Relaxed structures: amorphous SiO2/HfO2 with an oxide layer of 75% Ga and 25% Mg

Each slab has the added oxide between SiO2 below and HfO2 above. Learned potentials melted, quenched and relaxed it. DFT then relaxed only its middle, for up to 12 steps.

A slab (Ga6Hf24Mg2O107Si24), relaxed in r2SCAN:
163
Lattice="10.5 0 0 0 10.5 0 0 0 29" pbc="T T F"
O 4.485 0.013 5.081
O 4.401 7.62 5.143
O 4.502 2.638 5.627
O 2.312 8.982 5.721
Si 3.951 9.093 5.679
O 3.802 5.15 5.823
Si 5.057 1.201 6.077
O 6.688 1.162 6.242
Si 4.222 6.594 6.424
O 2.048 3.235 6.455
Si 3.596 3.694 6.471
O 0.42 6.954 6.857
Si 1.615 8.083 6.93
O 8.996 0.065 7.129
O 10.227 4.294 7.08
O 4.698 9.013 7.143
O 5.656 6.439 7.166
O 2.917 7.122 7.339
O 8.428 6.353 7.356
Si 7.608 0.792 7.559
O 4.47 0.941 7.595
Si 0.862 3.185 7.555
Si 9.959 5.845 7.596
O 0.477 1.61 7.738
O 0.916 9.347 7.731
Si 10.395 0.1 7.992
O 4.059 3.789 8.019
Si 6.963 6.134 8.058
O 6.933 4.547 8.349
Si 5.059 10.08 8.291
O 8.03 2.126 8.43
O 6.671 10.283 8.457
O 1.39 3.783 8.982
Si 7.234 3.255 9.224
O 10.181 6.18 9.161
Si 4.374 3.4 9.549
O 6.903 6.874 9.513
O 9.863 10.494 9.507
O 5.822 2.698 9.745
O 4.484 9.888 9.775
O 2.187 6.087 10.016
O 3.248 2.386 10.087
O 8.288 3.667 10.349
O 4.471 4.815 10.38
Si 0.655 6.169 10.433
O 4.34 7.458 10.389
O 8.828 8.308 10.353
Si 1.767 2.994 10.475
Si 3.592 6.093 10.827
Si 7.712 7.268 10.833
Si 9.245 9.798 10.794
O 0.649 2.001 10.95
Si 4.065 8.937 11.014
O 0.028 4.928 11.252
O 2.486 9.177 11.334
O 0.523 7.42 11.443
Si 9.053 4.408 11.505
O 8.14 0.123 11.62
O 8.188 5.861 11.683
O 2.204 3.914 11.781
O 10.476 9.878 11.907
Si 1.145 8.749 12.099
O 7.069 7.937 12.171
O 5.617 1.036 12.275
Mg 9.982 1.455 12.319
O 3.341 6.294 12.425
O 4.841 9.038 12.442
Ga 6.584 10.03 12.622
O 9.152 3.322 12.684
Ga 7.515 6.548 13.442
Hf 2.377 4.748 13.547
Ga 5.333 2.154 13.568
O 1.307 8.609 13.693
O 4.443 3.717 13.759
Mg 4.364 7.503 13.778
O 5.866 5.933 13.867
O 0.728 5.717 14.062
O 7.066 2.525 14.271
O 10.263 1.714 14.393
O 8.411 5.202 14.376
O 7.42 10.11 14.448
O 8.664 7.662 14.476
Hf 8.808 3.297 14.686
O 1.863 3.268 14.842
Si 4.972 4.914 14.772
O 2.18 0.629 14.975
O 3.62 5.78 14.963
O 5.15 1.151 15.228
Si 1.172 1.903 15.194
O 5.759 8.177 15.21
Hf 9.946 6.265 15.367
Ga 6.983 1.058 15.521
O 3.483 8.607 15.482
Hf 1.543 9.089 15.563
Hf 7.578 8.588 15.916
O 5.554 4.293 16.146
Ga 3.718 0.624 16.224
O 9.699 4.433 16.325
O 8.286 2.126 16.461
O 0.817 7.426 16.523
O 10.127 9.682 16.517
Si 4.765 8.319 16.568
O 0.751 1.841 16.835
O 8.711 7.229 17.027
O 3.68 2.204 17.248
O 7.525 10.297 17.237
O 4.859 9.892 17.32
O 2.312 10.139 17.269
Hf 9.484 0.841 17.52
O 6.159 7.724 17.458
O 3.814 7.646 17.805
Hf 5.315 3.551 17.977
Hf 10.108 8.131 18.083
Ga 2.125 2.106 18.171
Hf 9 4.257 18.158
O 7.079 4.479 18.5
Hf 2.994 9.162 18.84
O 6.376 1.88 18.866
O 9.625 2.487 18.93
O 10.091 5.686 18.935
O 4.427 5.139 18.951
O 9.616 10.047 19.047
Hf 6.197 10.366 18.952
O 1.694 3.621 19.172
Hf 5.436 6.931 19.209
O 1.248 8.386 19.378
O 1.72 0.954 19.625
O 4.254 2.727 19.721
O 6.67 8.636 19.893
O 4.231 10.428 19.869
O 9.37 7.771 20.076
O 3.936 7.778 20.343
Hf 0.473 2.567 20.549
Hf 3.202 4.3 20.507
Hf 5.833 2.477 20.934
Hf 0.092 6.136 20.872
O 6.445 6.301 20.887
Hf 10.454 9.5 20.889
O 6.659 0.483 21.023
O 2.115 5.853 21.168
Hf 3.018 0.762 21.403
O 10.208 4.187 21.449
O 10.166 1.019 21.545
Hf 7.88 7.805 21.484
O 2.266 2.69 21.575
O 7.688 2.893 21.741
O 4.9 4.314 21.677
O 1.733 9.817 21.706
O 0.646 7.728 21.954
Hf 2.737 7.886 21.958
O 8.822 9.484 22.102
O 4.734 1.504 22.227
O 8.944 6.227 22.19
Hf 5.774 10.069 22.64
Hf 8.456 1.143 22.661
Hf 5.542 6.027 22.7
O 3.854 9.618 22.658
O 6.339 8.098 22.81
Hf 8.58 4.27 22.875
O 3.787 6.758 23.202
O 6.926 5.028 23.674
O 7.014 0.451 23.831
O 9.179 2.614 23.78

A slab (Ga6Hf24Mg2O107Si24), relaxed in r2SCAN:
163
Lattice="10.5 0 0 0 10.5 0 0 0 29" pbc="T T F"
O 0.985 2.749 5.473
O 1.237 5.369 5.599
O 4.037 5.784 5.671
O 2.121 0.061 5.847
O 10.129 0.573 5.848
O 2.299 7.861 5.825
O 9.185 4.072 6.055
Si 2.515 6.272 6.147
Si 1.067 1.28 6.182
O 7.373 2.01 6.235
Si 0.334 4.105 6.17
O 6.572 4.59 6.158
O 6.233 7.219 6.218
O 8.583 8.67 6.152
Si 5.492 5.781 6.484
Si 7.741 3.559 6.686
Si 1.964 9.177 6.722
O 6.373 9.893 6.692
Si 9.562 9.841 6.76
Si 7.108 8.425 6.851
Si 7.122 0.737 7.25
O 0.416 9.106 7.272
O 8.574 0.166 7.777
O 1.441 1.63 7.751
O 0.587 4.054 7.771
O 2.531 6.176 7.765
O 5.068 5.57 8.045
O 2.905 9.26 8.048
O 7.752 3.458 8.342
O 3.155 3.699 8.315
O 7.347 8.009 8.411
O 6.284 1.317 8.506
Si 1.657 3.068 8.487
Si 3.575 5.255 8.599
Si 6.903 2.575 9.422
Si 2.772 9.611 9.576
Si 7.075 7.513 9.915
O 1.634 0.171 9.957
O 6.989 5.909 9.983
O 4.206 10.216 9.999
O 1.569 2.789 10.079
O 5.79 3.583 10.117
O 3.26 5.401 10.187
O 5.655 8.095 10.449
O 2.434 8.237 10.356
O 7.914 2.269 10.683
O 8.265 7.932 10.894
Si 1.578 1.436 10.971
Si 6.271 4.898 10.999
Si 5.287 9.568 10.996
O 6.572 10.443 11.221
O 0.18 7.622 11.68
O 0.278 1.436 11.826
Si 3.517 5.475 11.789
O 5.122 5.658 11.844
Si 1.749 7.917 11.777
O 2.83 1.175 12.048
O 7.302 4.382 12.127
Si 9.269 8.302 12.08
Si 7.767 2.844 12.219
O 9.19 9.92 12.232
O 2.62 6.697 12.385
O 4.411 9.488 12.432
O 1.807 9.278 12.685
O 3.233 4.231 12.815
Si 3.05 10.297 12.848
Ga 7.369 0.05 12.857
O 6.693 1.911 13.024
O 9.112 2.829 13.131
Ga 10.075 0.831 13.322
O 8.868 7.705 13.539
O 6.591 8.886 13.537
O 8.581 0.39 14.372
Si 3.422 4.059 14.446
Si 7.533 7.845 14.431
O 3.325 10.391 14.444
O 6.931 6.391 14.649
Ga 5.041 9.387 14.581
O 0.426 1.776 14.756
Mg 5.781 2.44 14.81
O 3.414 2.506 14.919
Ga 9.325 2.925 14.952
O 4.911 4.548 14.974
O 5.896 0.406 15.164
O 2.357 5.037 15.16
O 4.441 7.896 15.465
Ga 5.406 6.252 15.594
O 0.136 7.278 15.587
O 7.667 2.575 15.735
Hf 2.083 0.964 15.761
O 0.761 9.973 15.825
O 7.426 8.632 15.879
Hf 7.678 0.433 16.146
O 10.213 4.041 16.115
Hf 0.94 5.719 16.258
Hf 0.201 8.642 17.073
Mg 3.815 8.434 17.331
O 5.781 6.604 17.427
O 2.887 10.238 17.423
O 1.74 2.031 17.481
O 1.974 7.277 17.495
O 8.854 9.678 17.457
O 6.424 1.27 17.593
O 9.115 1.638 17.63
O 9.139 7.133 17.736
Hf 0.055 3.073 17.981
Hf 7.289 8.153 17.987
O 5.49 9.213 18.101
Ga 7.482 2.777 18.173
O 0.772 4.967 18.262
O 6.252 4.01 18.514
O 8.902 3.997 18.765
O 3.575 4.777 18.864
O 0.529 9.816 18.913
Hf 2.138 0.682 19.023
Hf 5.383 5.551 19.149
Hf 5.812 0.324 19.236
Hf 9.203 0.263 19.243
Hf 9.258 5.891 19.26
Hf 2.265 6.171 19.256
O 7.547 9.553 19.532
O 7.377 6.747 19.622
O 3.983 1.243 19.659
O 0.384 1.843 19.679
O 3.93 7.209 19.704
O 7.52 1.651 19.77
O 0.393 6.944 19.828
O 2.177 0.494 21.37
O 5.686 0.497 21.368
O 9.187 0.497 21.364
O 2.174 5.746 21.372
O 9.181 5.75 21.375
O 5.684 5.751 21.368
O 2.179 3.018 21.57
O 5.682 3.022 21.56
O 9.18 3.024 21.562
O 2.189 8.271 21.567
O 5.689 8.274 21.559
O 9.192 8.272 21.567
Hf 7.434 1.906 21.849
Hf 0.428 1.904 21.853
Hf 3.932 1.906 21.856
Hf 0.438 7.154 21.86
Hf 3.938 7.157 21.854
Hf 7.438 7.157 21.855
Hf 5.683 4.491 22.95
Hf 2.18 4.489 22.956
Hf 9.181 4.49 22.955
Hf 2.19 9.739 22.956
Hf 5.691 9.739 22.951
Hf 9.191 9.742 22.951
O 0.433 0.528 23.325
O 3.935 0.53 23.324
O 7.442 0.53 23.319
O 0.432 5.779 23.332
O 3.931 5.781 23.322
O 7.429 5.782 23.327
O 0.426 3.337 23.382
O 3.934 3.341 23.381
O 7.43 3.34 23.378
O 0.443 8.587 23.388
O 3.944 8.589 23.382
O 7.438 8.59 23.38

A slab (Ga6Hf24Mg2O107Si24), relaxed in r2SCAN:
163
Lattice="10.5 0 0 0 10.5 0 0 0 28" pbc="T T F"
O 3.092 10.142 5.041
O 5.09 1.649 5.058
O 2.459 2.173 5.074
O 7.808 2.2 5.323
O 2.63 7.328 5.348
Si 3.602 1.123 5.543
O 10.441 2.784 5.638
O 6.095 4.151 5.585
O 2.141 4.635 5.731
O 9.418 0.23 5.801
Si 6.279 2.517 5.775
O 0.182 6.115 5.793
Si 3.26 8.761 5.891
Si 1.507 3.139 5.97
Si 9.194 1.832 6.1
Si 1.749 6.162 6.124
O 4.846 8.746 6.114
O 8.343 5.433 6.23
O 9.32 8.074 6.358
O 6.265 6.781 6.53
Si 6.777 5.261 6.575
Si 9.443 6.507 6.729
O 7.219 9.412 6.653
Si 8.832 9.543 6.754
Si 6.088 8.315 7.021
O 3.617 1.126 7.174
O 6.202 2.205 7.374
O 2.619 8.9 7.369
O 1.699 2.822 7.565
O 8.988 1.961 7.724
O 1.749 6.509 7.731
O 6.53 4.688 8.075
Si 3.077 2.262 8.201
O 4.138 3.494 8.302
O 9.324 9.931 8.253
O 9.465 6.393 8.361
Si 2.61 7.685 8.443
Si 5.746 3.326 8.452
O 5.972 8.357 8.653
Si 9.736 0.89 8.813
O 3.969 6.852 8.757
O 0.856 0.516 9.055
O 1.742 8.4 9.628
Si 5.155 7.423 9.708
O 2.821 2.084 9.788
O 6.285 2.81 9.876
Si 9.428 6.473 9.943
Si 1.443 9.923 10.15
O 9.238 1.264 10.332
O 8.967 7.991 10.285
O 0.385 6.069 10.449
O 5.782 6.117 10.422
O 8.324 5.53 10.715
O 5.396 0.489 10.807
O 2.851 10.303 10.83
O 4.625 8.414 10.859
Si 5.865 2.017 11.229
Si 3.03 2.894 11.176
O 2.549 4.43 11.174
Si 4.325 9.921 11.342
O 0.358 9.976 11.37
Si 6.975 5.986 11.513
Si 9.543 0.381 11.676
O 4.533 2.813 11.72
Ga 1.134 5.265 11.791
Si 8.497 8.289 11.807
O 8.296 9.878 11.96
O 7.107 7.51 12.096
O 2.153 2.104 12.31
O 6.904 1.977 12.399
O 6.723 4.996 12.768
O 9.593 7.65 12.771
O 4.281 9.945 12.983
O 9.707 1.144 13.129
O 0.556 5.347 13.475
O 1.794 7.972 13.753
Mg 7.905 1.575 13.887
Si 2.396 1.797 13.86
O 1.736 0.296 14.125
Ga 2.923 9.272 14.081
Ga 7.646 4.794 14.258
Hf 0.066 7.385 14.433
Mg 5.211 0.303 14.61
O 3.821 1.873 14.637
Ga 10.495 0.458 14.714
O 1.461 2.764 14.767
O 7.164 0.08 14.94
O 8.049 3.213 15.028
Ga 1.392 4.641 14.971
O 8.534 6.191 15.056
O 9.868 9.21 15.213
O 3.212 4.779 15.49
O 3.934 9.586 15.569
O 1.011 6.275 15.867
O 9.667 1.212 16.179
Hf 3.076 2.829 16.506
Hf 8.291 9.931 16.475
O 6.673 4.638 16.827
O 2.03 0.97 16.944
O 1.313 4.026 16.905
O 7.056 8.243 16.884
Hf 8.023 6.355 17.023
Hf 8.12 2.95 17.111
Hf 2.708 6.036 17.108
O 2.149 8.172 17.204
Ga 3.02 9.853 17.169
O 7.352 1.067 17.297
O 4.644 1.899 17.263
O 9.112 4.719 17.56
O 9.561 7.317 17.664
O 3.703 4.297 17.94
O 4.538 6.683 17.86
O 9.824 9.866 18.068
Hf 0.485 1.034 18.325
O 4.523 9.81 18.266
Hf 5.803 1.001 18.535
O 9.597 2.536 18.499
Hf 5.538 4.751 18.461
Hf 0.573 8.236 18.486
Hf 5.765 8.206 18.481
Hf 0.306 4.267 18.558
O 1.473 6.175 18.848
O 6.711 2.97 18.895
O 6.888 6.367 18.934
O 1.609 2.739 19.046
O 1.702 9.937 19.037
O 6.935 9.792 19.066
O 0.452 1.088 20.619
O 5.702 1.083 20.631
O 0.447 4.583 20.619
O 5.697 4.577 20.633
O 0.45 8.085 20.621
O 5.699 8.074 20.632
O 2.981 1.082 20.814
O 8.23 1.081 20.824
O 2.977 4.587 20.817
O 8.224 4.578 20.832
O 2.979 8.085 20.817
O 8.227 8.08 20.827
Hf 1.864 2.834 21.098
Hf 7.113 2.828 21.119
Hf 1.863 6.335 21.1
Hf 7.113 6.329 21.119
Hf 1.864 9.835 21.1
Hf 7.116 9.83 21.114
Hf 4.447 1.081 22.211
Hf 9.705 1.081 22.209
Hf 4.446 4.582 22.213
Hf 9.705 4.579 22.211
Hf 4.446 8.081 22.213
Hf 9.703 8.081 22.21
O 0.5 2.834 22.576
O 3.3 2.833 22.627
O 5.743 2.828 22.591
O 8.557 2.828 22.644
O 0.499 6.332 22.577
O 3.3 6.335 22.632
O 5.744 6.326 22.591
O 8.559 6.332 22.641
O 0.498 9.836 22.575
O 3.3 9.833 22.635
O 5.742 9.83 22.582
O 8.557 9.832 22.641

A slab (Ga6Hf24Mg2O107Si24), relaxed in r2SCAN:
163
Lattice="10.5 0 0 0 10.5 0 0 0 28" pbc="T T F"
O 4.387 8.602 5.008
O 2.157 7.042 5.148
O 7.006 9.18 5.173
O 1.742 9.541 5.226
O 4.971 0.527 5.419
O 9.665 8.575 5.436
Si 2.89 8.423 5.584
Si 5.517 9.542 5.725
O 10.315 5.756 5.828
O 5.868 2.868 5.863
O 2.182 4.626 5.888
O 7.888 6.806 5.932
O 10.125 0.453 5.956
O 8.047 4.34 6.033
Si 8.16 8.385 6.007
Si 0.329 9.527 6.046
Si 1.388 6 6.126
O 3.144 2.26 6.171
Si 4.702 1.822 6.33
O 0.4 2.81 6.347
Si 8.85 5.644 6.497
Si 1.938 3.24 6.651
Si 7.188 3.207 6.755
Si 9.874 1.693 6.928
O 8.286 2.009 6.91
O 3.113 8.473 7.201
O 5.635 9.435 7.338
O 8.072 8.752 7.601
O 0.643 9.047 7.584
O 1.496 6.551 7.657
O 4.987 1.571 7.922
O 8.966 5.626 8.12
Si 1.843 8.073 8.125
O 1.97 3.516 8.236
O 6.578 3.609 8.224
O 10.328 1.296 8.413
Si 6.776 9.222 8.465
Si 5.535 2.654 9.032
O 6.153 7.849 9.194
Si 9.378 4.972 9.537
O 9.178 3.329 9.723
Si 1.672 4.022 9.747
O 0.47 5.128 9.732
O 2.099 8.13 9.696
O 6.981 10.188 9.745
O 4.309 3.236 9.822
Si 10.198 2.018 9.861
O 6.463 2.027 10.251
O 1.101 2.655 10.464
O 8.533 5.93 10.543
Si 5.726 7.622 10.73
O 9.858 0.77 10.776
O 2.663 4.784 10.81
Si 6.586 0.624 11.036
O 4.365 8.497 11.048
Si 2.739 8.401 11.162
O 5.425 6.126 11.313
O 9.77 8.226 11.39
Mg 4.519 2.443 11.536
Si 8.516 7.212 11.574
O 7.085 8.05 11.557
Ga 0.069 9.818 11.597
O 5.157 0.523 11.844
O 1.94 9.709 11.751
O 7.687 0.66 12.23
Si 2.364 5.511 12.213
O 2.449 7.125 12.154
O 5.885 3.358 12.696
O 0.965 5.009 12.84
O 8.471 6.405 12.982
O 3.285 2.087 13.089
Hf 5.545 5.275 13.066
O 10.172 0.273 13.293
O 3.548 4.956 13.3
Mg 1.372 1.327 13.443
Si 8.566 0.349 13.547
Ga 4.158 0.478 13.74
Ga 6.679 2.591 14.222
O 8.056 9.49 14.194
Si 0.611 4.503 14.346
O 6.205 6.76 14.29
O 4.899 9.481 14.417
O 1.381 3.075 14.538
Ga 3.267 3.306 14.499
O 9.541 4.303 14.503
O 8.241 1.575 14.643
O 2.406 0.28 14.733
Hf 8.176 5.67 14.709
O 6.714 4.347 14.788
O 5.237 1.646 14.904
Hf 6.484 8.631 14.989
O 1.183 5.619 15.36
O 3.742 3.995 16.093
O 8.585 7.015 16.101
Ga 1.856 0.61 16.409
O 6.861 10.307 16.558
O 0.023 0.356 16.724
O 9.985 2.899 16.788
O 0.223 8.103 16.837
Hf 5.301 1.187 16.924
Hf 8.755 1.383 16.933
O 6.911 2.462 16.893
O 6.255 7.785 16.854
O 3.316 1.634 16.98
O 3.407 7.319 17.033
Hf 1.453 6.546 17.057
Ga 5.054 6.524 17.512
Si 8.722 6.513 17.623
O 7.574 5.391 17.824
O 10.104 5.716 17.898
Hf 3.342 3.467 18.021
O 1.983 10.088 17.997
O 1.872 4.854 18.112
O 5.005 4.87 18.21
Hf 6.844 9.134 18.317
Hf 0.038 9.337 18.262
O 4.986 10.125 18.251
Hf 0.082 3.731 18.419
O 8.639 10.288 18.358
Hf 6.765 3.724 18.461
Hf 3.396 8.812 18.493
O 5.13 2.4 18.764
O 8.531 7.695 18.759
O 1.596 2.483 18.881
O 8.608 2.654 18.877
O 1.617 7.752 18.944
O 5.179 7.689 18.998
O 3.366 3.671 20.536
O 6.868 3.667 20.535
O 10.366 3.67 20.534
O 3.373 8.916 20.531
O 6.868 8.919 20.533
O 10.374 8.921 20.53
O 3.37 1.143 20.721
O 6.865 1.142 20.726
O 10.367 1.145 20.728
O 3.367 6.391 20.732
O 6.871 6.389 20.723
O 10.364 6.394 20.729
Hf 1.618 2.26 21.014
Hf 5.116 2.262 21.016
Hf 8.616 2.26 21.017
Hf 1.617 7.507 21.014
Hf 5.12 7.508 21.015
Hf 8.617 7.51 21.014
Hf 3.364 4.921 22.121
Hf 6.868 4.923 22.118
Hf 10.363 4.922 22.12
Hf 3.37 10.172 22.113
Hf 6.866 10.174 22.117
Hf 10.369 10.172 22.114
O 1.621 0.818 22.538
O 5.115 0.823 22.544
O 8.615 0.822 22.543
O 1.615 3.626 22.49
O 5.114 3.63 22.491
O 8.615 3.63 22.49
O 1.611 6.068 22.544
O 5.12 6.071 22.542
O 8.613 6.074 22.549
O 1.622 8.876 22.485
O 5.121 8.879 22.488
O 8.621 8.883 22.482

A slab (Ga6Hf24Mg2O107Si24), relaxed in r2SCAN:
163
Lattice="10.5 0 0 0 10.5 0 0 0 28" pbc="T T F"
O 2.104 0.169 5.124
O 1.002 2.716 5.061
O 2.278 7.878 5.083
O 9.487 4.816 5.179
O 1.642 5.239 5.19
O 3.65 2.209 5.327
O 10.461 9.365 5.386
Si 0.465 4.179 5.604
Si 2.14 1.703 5.676
Si 1.547 9.244 5.665
O 7.857 9.764 5.732
O 6.905 5.936 5.827
O 4.192 6.049 5.769
Si 2.596 6.413 5.788
O 9.032 7.354 5.769
O 5.622 3.816 5.926
Si 8.516 5.862 6.04
O 6.033 1.217 6.098
Si 9.152 8.893 6.198
Si 4.952 2.414 6.274
Si 5.515 5.344 6.441
Si 6.982 0.121 6.801
O 0.287 3.91 7.194
O 2.01 1.713 7.312
O 2.138 6.531 7.343
O 1.738 9.137 7.269
O 8.753 5.523 7.604
O 6.092 9.52 7.63
O 8.085 0.843 7.784
O 4.447 2.524 7.825
O 9.304 9.105 7.833
O 5.449 5.414 8.077
O 3.814 0.083 8.192
Si 2.284 7.912 8.165
Si 9.769 4.477 8.294
Si 3.244 1.565 8.354
O 3.886 8.082 8.414
Si 4.805 9.402 8.601
Si 8.82 10.27 8.891
O 9.025 3.398 9.261
O 0.111 5.471 9.275
O 1.498 7.962 9.535
Si 5.729 5.541 9.673
O 10.008 0.486 9.793
O 2.943 1.856 9.878
O 7.911 9.567 10.037
O 6.072 7.064 10.053
O 7.006 4.697 10.206
O 5.094 9.639 10.178
O 4.369 4.897 10.327
Si 8.312 3.883 10.666
Ga 6.661 8.569 10.812
Si 0.383 5.359 10.852
O 1.72 4.448 10.967
Si 1.512 8.108 11.133
Si 0.061 0.358 11.335
Si 3.266 4.545 11.448
Si 2.886 1.667 11.473
O 9.497 4.724 11.463
O 3.068 8.419 11.548
O 7.811 2.7 11.646
O 0.754 6.753 11.613
O 0.612 9.351 11.567
O 1.321 1.361 11.743
Si 4.318 9.431 11.681
O 3.779 0.42 12.04
O 3.477 3.044 12.1
O 5.661 8.841 12.376
O 3.393 5.731 12.519
O 9.594 0.69 12.562
Si 7.197 2.558 13.152
O 6.321 1.221 13.444
O 6.19 3.805 13.461
Si 3.068 6.293 14.015
O 2.051 7.524 14.07
O 8.45 2.476 14.258
Hf 10.41 1.021 14.37
O 4.638 6.488 14.57
O 2.705 4.942 14.847
O 4.282 9.35 14.78
O 9.948 9.473 14.806
O 1.804 0.419 14.92
Hf 4.913 4.29 14.912
O 0.86 2.743 14.954
Hf 5.383 0.599 15.057
O 4.193 2.429 15.097
Ga 0.56 7.96 15.148
O 10.292 6.297 15.326
Ga 5.584 7.995 15.274
O 6.749 9.492 15.341
Mg 0.862 4.622 15.697
O 7.088 6.823 15.712
Ga 2.787 9.605 15.84
O 6.671 4.226 16.017
Hf 2.39 2.114 16.095
Hf 8.121 2.9 16.247
O 9.545 1.073 16.312
Hf 8.486 9.675 16.306
Ga 8.808 6.495 16.394
O 6.639 1.35 16.459
O 1.607 8.479 16.584
O 3.849 0.502 16.747
O 9.643 4.145 16.709
O 4.513 4.721 16.987
O 5.11 7.698 17.103
O 9.289 8.122 17.061
O 2.112 3.756 17.309
Hf 6.138 5.895 17.333
O 1.66 1.11 17.751
O 8.002 5.742 17.996
O 8.263 10.466 18.189
O 7.98 2.719 18.317
Hf 10.182 0.891 18.409
Hf 6.616 1.117 18.535
O 2.661 6.479 18.464
Hf 3.302 4.684 18.59
Mg 1.129 7.926 18.555
Hf 9.414 4.46 18.724
Ga 4.072 7.735 18.651
Hf 3.409 0.548 18.823
O 2.966 9.179 18.817
O 4.891 2.314 18.958
O 0.052 6.017 19.041
O 5.355 10.079 18.994
O 0.007 2.736 19.137
O 5.126 6.101 19.104
O 0.237 9.683 19.099
O 1.607 0.903 20.692
O 6.854 0.899 20.68
O 1.61 4.401 20.698
O 6.857 4.406 20.682
O 1.607 7.896 20.691
O 6.855 7.898 20.686
O 4.327 0.892 20.88
O 9.583 0.902 20.881
O 4.332 4.395 20.889
O 9.584 4.399 20.886
O 4.331 7.892 20.886
O 9.582 7.9 20.88
Hf 5.444 2.644 21.164
Hf 0.201 2.65 21.18
Hf 0.201 6.149 21.177
Hf 5.449 6.145 21.174
Hf 0.198 9.649 21.171
Hf 5.445 9.645 21.169
Hf 2.863 0.891 22.276
Hf 8.11 0.899 22.265
Hf 2.866 4.392 22.282
Hf 8.111 4.399 22.268
Hf 2.863 7.891 22.277
Hf 8.113 7.899 22.268
O 6.819 2.651 22.631
O 6.82 6.15 22.647
O 1.571 9.648 22.643
O 6.819 9.655 22.638
O 1.571 2.644 22.655
O 4.015 2.639 22.699
O 9.258 2.648 22.701
O 4.014 6.141 22.704
O 1.571 6.151 22.654
O 9.26 6.151 22.695
O 4.014 9.641 22.702
O 9.26 9.649 22.694

A slab (Ga6Hf24Mg2O107Si24), relaxed in r2SCAN:
163
Lattice="10.5 0 0 0 10.5 0 0 0 29" pbc="T T F"
O 3.56 4.599 5.483
O 1.228 3.155 5.686
O 6.222 5.467 5.737
O 5.62 2.829 5.809
O 1.014 5.761 5.836
O 0.452 0.403 6.08
Si 5.069 4.354 6.129
Si 2.032 4.522 6.135
O 6.392 0.08 6.194
O 8.871 6.285 6.151
O 6.923 8.059 6.258
O 0.21 8.219 6.34
Si 7.275 6.494 6.492
Si 0.953 1.858 6.647
Si 10.4 6.647 6.637
Si 6.131 1.59 6.761
Si 10.399 9.663 7.013
Si 7.186 9.444 7.073
O 8.786 9.761 7.183
O 2.431 1.623 7.256
O 7.603 1.926 7.32
O 10.278 2.245 7.701
O 4.848 4.446 7.736
O 2.263 4.556 7.747
O 5.017 1.381 7.914
O 8.531 4.134 8.076
O 7.056 6.276 8.083
Si 8.781 2.547 8.208
O 0.083 6.417 8.247
Si 3.51 1.493 8.448
O 0.661 9.747 8.459
O 6.623 9.384 8.608
Si 3.548 4.322 8.705
Si 7.683 5.137 9.014
O 3.064 0.186 9.258
O 3.448 2.837 9.353
O 8.593 2.134 9.707
Si 10.398 5.696 9.709
O 5.256 7.302 9.728
O 3.533 5.367 9.916
O 0.958 1.539 9.971
O 6.627 4.373 9.991
O 8.803 5.798 10.007
Si 6.012 8.727 9.969
Si 0.649 10.414 9.968
O 0.334 4.122 10.06
O 9.605 10.386 10.554
O 0.744 6.606 10.745
O 4.809 9.555 10.681
Si 4.401 6.431 10.775
Si 3.35 10.289 10.816
Si 0.565 2.772 10.939
Si 8.665 1.162 10.979
O 7.21 8.555 11.006
O 1.771 9.752 11.012
O 7.166 0.976 11.44
Si 6.254 4.316 11.597
O 3.434 7.294 11.737
O 5.327 5.64 11.839
O 3.764 0.891 11.916
O 9.764 2.108 11.864
O 5.174 3.134 11.956
O 9.605 8.19 11.993
Ga 5.555 1.328 12.219
O 1.55 2.889 12.219
Si 0.172 7.043 12.199
Si 8.045 8.372 12.39
O 7.499 4.236 12.573
Mg 3.358 3.56 12.885
O 10.006 5.762 12.934
Si 2.858 6.836 13.196
O 7.459 7.136 13.212
O 2.466 5.272 13.335
O 1.347 7.501 13.264
O 8.041 9.705 13.289
Hf 0.389 1.987 13.831
Ga 8.043 5.504 13.765
O 5.89 0.972 14.005
O 3.835 7.232 14.395
Ga 6.887 10.008 14.606
O 9.142 1.926 14.685
O 3.902 3.095 14.74
Hf 0.63 5.33 14.658
O 1.444 0.826 14.904
O 1.139 3.427 14.929
O 9.162 4.967 15.142
O 6.733 5.589 15.282
Ga 5.358 2.136 15.377
O 6.204 8.644 15.518
Hf 5.386 6.972 15.588
Ga 2.584 2.106 15.727
Si 8.264 1.812 15.998
O 7.01 2.868 15.999
O 7.623 0.307 16.107
O 4.1 1.058 16.225
O 0.998 6.296 16.235
Hf 7.984 5.023 16.949
O 9.1 1.684 17.431
O 1.878 2.114 17.466
O 9.729 4.141 17.459
O 5.383 6.336 17.52
O 8.939 6.646 17.6
Hf 0.567 0.421 17.909
O 2.135 9.883 17.93
Hf 3.978 0.238 18.071
O 5.843 1.218 18.143
O 2.378 4.87 18.05
Hf 0.508 5.593 18.08
O 5.011 9.103 18.147
O 9.554 9.616 18.227
Hf 7.509 0.192 18.282
Ga 4.057 5.402 18.494
O 7.515 3.949 18.648
O 4.303 3.718 19.08
Hf 9.267 3.001 19.22
Hf 9.046 7.878 19.243
Hf 2.338 3.039 19.279
Hf 5.754 7.709 19.309
Mg 5.99 2.798 19.363
O 7.323 9.113 19.394
O 0.412 1.434 19.589
O 0.508 4.038 19.568
O 0.263 6.859 19.603
O 3.584 1.338 19.686
O 7.802 1.507 19.739
O 7.437 6.649 19.74
O 4.074 6.685 19.767
O 2.203 2.681 21.379
O 5.706 2.685 21.376
O 9.197 2.688 21.38
O 2.219 7.93 21.372
O 5.712 7.934 21.372
O 9.205 7.935 21.378
O 2.208 0.155 21.568
O 5.712 0.158 21.567
O 9.21 0.157 21.57
O 2.211 5.403 21.571
O 5.711 5.405 21.574
O 9.211 5.409 21.581
Hf 0.459 1.271 21.861
Hf 3.959 1.272 21.856
Hf 7.459 1.277 21.859
Hf 0.464 6.519 21.861
Hf 3.963 6.521 21.858
Hf 7.46 6.524 21.864
Hf 2.209 3.935 22.964
Hf 5.708 3.935 22.964
Hf 9.207 3.936 22.968
Hf 2.213 9.183 22.956
Hf 5.712 9.186 22.956
Hf 9.211 9.188 22.961
O 0.453 2.639 23.334
O 3.958 2.641 23.331
O 7.452 2.643 23.337
O 0.468 7.889 23.328
O 3.967 7.892 23.329
O 7.457 7.894 23.336
O 0.463 5.081 23.394
O 3.957 5.085 23.389
O 7.458 5.086 23.393
O 0.461 10.33 23.387
O 3.961 10.334 23.381
O 7.463 10.337 23.384
